Relaxed structures from a DFT study of these cases:
- solid C3H9B (SMILES CB(C)C); molecular crystal, 4 formula units per primitive cell
- gaseous C3H9B (SMILES CB(C)C); 4 formula units per primitive cell

They can include metastable forms, forms that only their symmetry keeps from distorting, and reference structures, such as a clean host or a free molecule. Many lattices were held, and may come from another functional.

The crystal (C3H9B), relaxed in rev-vdW-DF2 with the lattice free:
{"group": "C2/c", "cell": {"a": 6.27, "b": 10.725, "c": 13.729, "beta": 92.91}, "sites": [["B", "8f", 0.1794, 0.3015, 0.8759], ["C", "8f", 0.0667, 0.3131, 0.6086], ["C", "8f", 0.1753, 0.079, 0.116], ["C", "8f", 0.2204, 0.3286, 0.1482], ["H", "8f", 0.0269, 0.0959, 0.071], ["H", "8f", 0.0469, 0.3287, 0.1575], ["H", "8f", 0.0889, 0.3454, 0.5331], ["H", "8f", 0.1202, 0.0584, 0.1898], ["H", "8f", 0.1388, 0.3877, 0.6551], ["H", "8f", 0.1605, 0.2271, 0.6203], ["H", "8f", 0.1995, 0.1334, 0.7844], ["H", "8f", 0.2438, 0.1028, 0.9089], ["H", "8f", 0.2466, 0.4942, 0.4104]]}

A free molecule (1 B, 3 C and 9 H atoms), relaxed in rev-vdW-DF2:
13
pbc="F F F"
H -1.751 1.444 -0.09
H -0.996 1.219 1.501
H -2.059 -0.032 0.888
H 1.722 0.187 -1.472
H 0.821 1.709 -1.178
H 0.087 0.438 -2.13
H 0.058 -1.605 1.617
H 1.648 -1.228 0.878
H 0.463 -2.136 -0.033
B 0.004 0.002 0.008
C -1.291 0.693 0.57
C 0.732 0.61 -1.246
C 0.563 -1.301 0.688
